Relaxed structures from a DFT study of iPr-dad adsorbed on Si-terminated NiSi2(111)

They can include metastable forms and reference structures, such as a clean host or a free molecule. Learned potentials proposed many of the starting structures, and made any amorphous part.

A slab (C8H16N2Ni48Si96), relaxed in rev-vdW-DF2 with the first 72 atoms held:
170
Lattice="13.3188 0 0 -6.6594 11.5344 0 0 0 27.5" pbc="T T F"
Si 2.22 0 6
Si 8.879 0 6
Si -1.11 1.922 6
Si 5.549 1.922 6
Si 2.22 3.845 6
Si 8.879 3.845 6
Si -1.11 5.767 6
Si 5.55 5.767 6
Si -4.44 7.69 6
Si 2.22 7.69 6
Si -1.11 9.612 6
Si 5.55 9.612 6
Ni 4.44 0 6.785
Ni 11.099 0 6.785
Ni 1.11 1.922 6.785
Ni 7.769 1.922 6.785
Ni -2.22 3.845 6.785
Ni 4.44 3.845 6.785
Ni 1.11 5.767 6.785
Ni 7.769 5.767 6.785
Ni -2.22 7.69 6.785
Ni 4.44 7.69 6.785
Ni -5.549 9.612 6.785
Ni 1.11 9.612 6.785
Si 0 0 7.57
Si 6.659 0 7.57
Si 3.33 1.922 7.57
Si 9.989 1.922 7.57
Si 0 3.845 7.57
Si 6.659 3.845 7.57
Si -3.33 5.767 7.57
Si 3.33 5.767 7.57
Si 0 7.69 7.57
Si 6.659 7.69 7.57
Si -3.33 9.612 7.57
Si 3.33 9.612 7.57
Si 4.44 0 9.139
Si 11.099 0 9.139
Si 1.11 1.922 9.139
Si 7.769 1.922 9.139
Si -2.22 3.845 9.139
Si 4.44 3.845 9.139
Si 1.11 5.767 9.139
Si 7.769 5.767 9.139
Si -2.22 7.69 9.139
Si 4.44 7.69 9.139
Si -5.549 9.612 9.139
Si 1.11 9.612 9.139
Ni 0 0 9.924
Ni 6.659 0 9.924
Ni 3.33 1.922 9.924
Ni 9.989 1.922 9.924
Ni 0 3.845 9.924
Ni 6.659 3.845 9.924
Ni -3.33 5.767 9.924
Ni 3.33 5.767 9.924
Ni 0 7.69 9.924
Ni 6.659 7.69 9.924
Ni -3.33 9.612 9.924
Ni 3.33 9.612 9.924
Si 2.22 0 10.709
Si 8.879 0 10.709
Si -1.11 1.922 10.709
Si 5.549 1.922 10.709
Si 2.22 3.845 10.709
Si 8.879 3.845 10.709
Si -1.11 5.767 10.709
Si 5.55 5.767 10.709
Si -4.44 7.69 10.709
Si 2.22 7.69 10.709
Si -1.11 9.612 10.709
Si 5.55 9.612 10.709
Si -0.001 0.011 12.277
Si 6.667 0.012 12.279
Si 3.335 1.939 12.282
Si 9.99 1.936 12.275
Si 0.003 3.858 12.282
Si 6.671 3.865 12.275
Si -3.325 5.779 12.279
Si 3.336 5.778 12.279
Si 0.012 7.694 12.274
Si 6.662 7.699 12.282
Si -3.325 9.617 12.283
Si 3.332 9.622 12.275
Ni 2.216 0.01 13.049
Ni 5.563 1.947 13.043
Ni -1.097 9.608 13.045
Ni 8.885 0.009 13.068
Ni -1.114 1.933 13.065
Ni 2.223 3.86 13.065
Ni 8.887 3.855 13.073
Ni -1.11 5.781 13.074
Ni 5.55 5.774 13.075
Ni -4.437 7.693 13.068
Ni 2.228 7.699 13.072
Ni 5.545 9.622 13.066
Si 4.448 0.008 13.788
Si 1.113 1.931 13.841
Si -5.546 9.616 13.841
Si 11.099 0.006 13.862
Si 7.769 1.931 13.857
Si 4.437 3.843 13.867
Si -2.217 3.853 13.861
Si 1.111 5.772 13.864
Si 7.769 5.774 13.865
Si -2.223 7.705 13.87
Si 4.443 7.694 13.862
Si 1.11 9.615 13.858
Si 2.231 0.011 15.449
Si 8.888 0.012 15.448
Si -1.102 1.934 15.445
Si 5.571 1.938 15.438
Si -1.087 9.613 15.441
Si 5.557 9.622 15.445
Si 2.221 3.859 15.47
Si 8.886 3.861 15.455
Si -1.114 5.79 15.457
Si 5.543 5.764 15.458
Si -4.438 7.697 15.473
Si 2.227 7.696 15.454
Ni 4.481 0.008 16.041
Ni 1.121 1.934 16.132
Ni -5.54 9.623 16.133
Ni 11.114 0.011 16.174
Ni 7.787 1.934 16.169
Ni 4.428 3.828 16.168
Ni -2.213 3.861 16.173
Ni 1.105 5.79 16.173
Ni 7.762 5.766 16.175
Ni -2.23 7.723 16.171
Ni 4.447 7.695 16.174
Ni 1.129 9.622 16.169
Si 0.031 0.01 16.902
Si 6.636 0.009 16.901
Si 9.997 1.934 16.889
Si 0.012 3.844 16.893
Si 6.646 3.841 16.904
Si -3.326 5.797 16.915
Si 3.335 5.758 16.914
Si -0.012 7.713 16.906
Si 6.673 7.713 16.895
Si 3.339 9.622 16.889
Si 3.351 1.806 16.981
Si -3.309 9.75 16.981
N 3.305 1.601 18.722
H 2.25 3.391 18.736
H -4.415 8.16 18.736
N -3.356 9.947 18.722
C 4.051 0.686 19.474
C 2.691 2.719 19.497
C -3.973 8.832 19.497
C -2.608 10.862 19.474
H 4.554 3.839 19.65
H -2.113 7.707 19.653
H 0.811 1.661 19.758
H 7.469 9.895 19.755
H 4.722 1.135 20.217
H -1.937 10.413 20.216
C 3.712 3.537 20.29
C -2.955 8.012 20.291
C 1.556 2.189 20.371
C -5.107 9.365 20.37
H 3.23 4.448 20.674
H -3.44 7.103 20.677
H 1.055 3.018 20.895
H 7.708 8.539 20.894
H 1.944 1.487 21.125
H -4.718 10.067 21.123
H 4.103 2.982 21.155
H -2.563 8.567 21.157

A slab (C8H16N2Ni48Si96), relaxed in rev-vdW-DF2 with the first 72 atoms held:
170
Lattice="13.3188 0 0 -6.6594 11.5344 0 0 0 27.5" pbc="T T F"
Si 2.22 0 6
Si 8.879 0 6
Si -1.11 1.922 6
Si 5.549 1.922 6
Si 2.22 3.845 6
Si 8.879 3.845 6
Si -1.11 5.767 6
Si 5.55 5.767 6
Si -4.44 7.69 6
Si 2.22 7.69 6
Si -1.11 9.612 6
Si 5.55 9.612 6
Ni 4.44 0 6.785
Ni 11.099 0 6.785
Ni 1.11 1.922 6.785
Ni 7.769 1.922 6.785
Ni -2.22 3.845 6.785
Ni 4.44 3.845 6.785
Ni 1.11 5.767 6.785
Ni 7.769 5.767 6.785
Ni -2.22 7.69 6.785
Ni 4.44 7.69 6.785
Ni -5.549 9.612 6.785
Ni 1.11 9.612 6.785
Si 0 0 7.57
Si 6.659 0 7.57
Si 3.33 1.922 7.57
Si 9.989 1.922 7.57
Si 0 3.845 7.57
Si 6.659 3.845 7.57
Si -3.33 5.767 7.57
Si 3.33 5.767 7.57
Si 0 7.69 7.57
Si 6.659 7.69 7.57
Si -3.33 9.612 7.57
Si 3.33 9.612 7.57
Si 4.44 0 9.139
Si 11.099 0 9.139
Si 1.11 1.922 9.139
Si 7.769 1.922 9.139
Si -2.22 3.845 9.139
Si 4.44 3.845 9.139
Si 1.11 5.767 9.139
Si 7.769 5.767 9.139
Si -2.22 7.69 9.139
Si 4.44 7.69 9.139
Si -5.549 9.612 9.139
Si 1.11 9.612 9.139
Ni 0 0 9.924
Ni 6.659 0 9.924
Ni 3.33 1.922 9.924
Ni 9.989 1.922 9.924
Ni 0 3.845 9.924
Ni 6.659 3.845 9.924
Ni -3.33 5.767 9.924
Ni 3.33 5.767 9.924
Ni 0 7.69 9.924
Ni 6.659 7.69 9.924
Ni -3.33 9.612 9.924
Ni 3.33 9.612 9.924
Si 2.22 0 10.709
Si 8.879 0 10.709
Si -1.11 1.922 10.709
Si 5.549 1.922 10.709
Si 2.22 3.845 10.709
Si 8.879 3.845 10.709
Si -1.11 5.767 10.709
Si 5.55 5.767 10.709
Si -4.44 7.69 10.709
Si 2.22 7.69 10.709
Si -1.11 9.612 10.709
Si 5.55 9.612 10.709
Si 0.001 0.011 12.273
Si 6.667 0.014 12.285
Si 3.333 1.936 12.28
Si 10 1.94 12.276
Si 0.007 3.855 12.275
Si 6.668 3.856 12.275
Si -3.327 5.774 12.281
Si 3.341 5.772 12.276
Si 0.007 7.696 12.285
Si 6.661 7.701 12.273
Si -3.325 9.622 12.283
Si 3.341 9.623 12.28
Ni 8.894 0.021 13.049
Ni 2.214 0.01 13.058
Ni -1.099 1.933 13.068
Ni 5.555 1.94 13.057
Ni 2.221 3.858 13.075
Ni 8.881 3.851 13.076
Ni -1.105 5.767 13.059
Ni 5.561 5.774 13.067
Ni 2.234 7.689 13.05
Ni 8.872 7.698 13.059
Ni -1.104 9.621 13.068
Ni 5.559 9.621 13.072
Si 4.441 0.01 13.832
Si -2.219 7.691 13.832
Si 1.122 9.62 13.802
Si 11.103 0.009 13.855
Si 1.114 1.928 13.86
Si 7.768 1.921 13.867
Si 4.443 3.85 13.859
Si -2.217 3.85 13.86
Si 1.107 5.781 13.869
Si 7.774 5.772 13.861
Si 4.445 7.69 13.855
Si -5.548 9.618 13.866
Si 2.216 0.005 15.439
Si 8.907 0.012 15.446
Si -1.101 1.941 15.447
Si 5.559 5.77 15.447
Si -4.444 7.704 15.44
Si 2.249 7.692 15.448
Si 5.545 1.937 15.457
Si 8.873 3.836 15.458
Si 2.215 3.871 15.458
Si -1.114 5.773 15.459
Si -1.098 9.621 15.487
Si 5.548 9.623 15.455
Ni 4.429 0.011 16.109
Ni -2.231 7.698 16.11
Ni 1.151 9.619 16.053
Ni 11.121 0.019 16.164
Ni 1.116 1.94 16.171
Ni 7.757 1.902 16.175
Ni 11.092 3.845 16.17
Ni 4.434 3.865 16.168
Ni 1.099 5.803 16.178
Ni 7.776 5.767 16.171
Ni 4.463 7.691 16.163
Ni -5.547 9.621 16.181
Si 0.01 0.015 16.89
Si 3.341 1.918 16.888
Si 9.983 1.921 16.902
Si 6.658 3.839 16.906
Si -0.002 3.868 16.908
Si -3.318 5.791 16.888
Si 3.325 5.786 16.905
Si 6.671 7.694 16.89
Si -3.296 9.622 16.931
Si 3.322 9.62 16.913
Si 0.007 7.768 16.957
Si 0.007 11.476 16.957
N -0.087 8.008 18.701
N -0.079 11.222 18.699
H 7.686 1.418 18.943
H 1.006 6.268 18.942
C -0.934 8.936 19.309
C -0.932 10.297 19.308
H 5.298 2.002 19.409
H -1.387 5.701 19.403
C 7.084 0.766 19.599
C 0.408 6.923 19.598
H -1.708 8.502 19.957
H -1.705 10.735 19.953
C 5.97 1.627 20.196
C -0.713 6.068 20.192
H 2.151 8.076 20.193
H 2.16 11.132 20.188
C 8.009 0.173 20.66
H 6.413 2.494 20.708
H -0.277 5.196 20.7
C 1.336 7.506 20.662
H 5.369 1.08 20.939
H -1.31 6.617 20.936
H 8.456 0.977 21.264
H 1.776 6.698 21.265
H 0.787 8.181 21.338
H 0.798 11.037 21.336
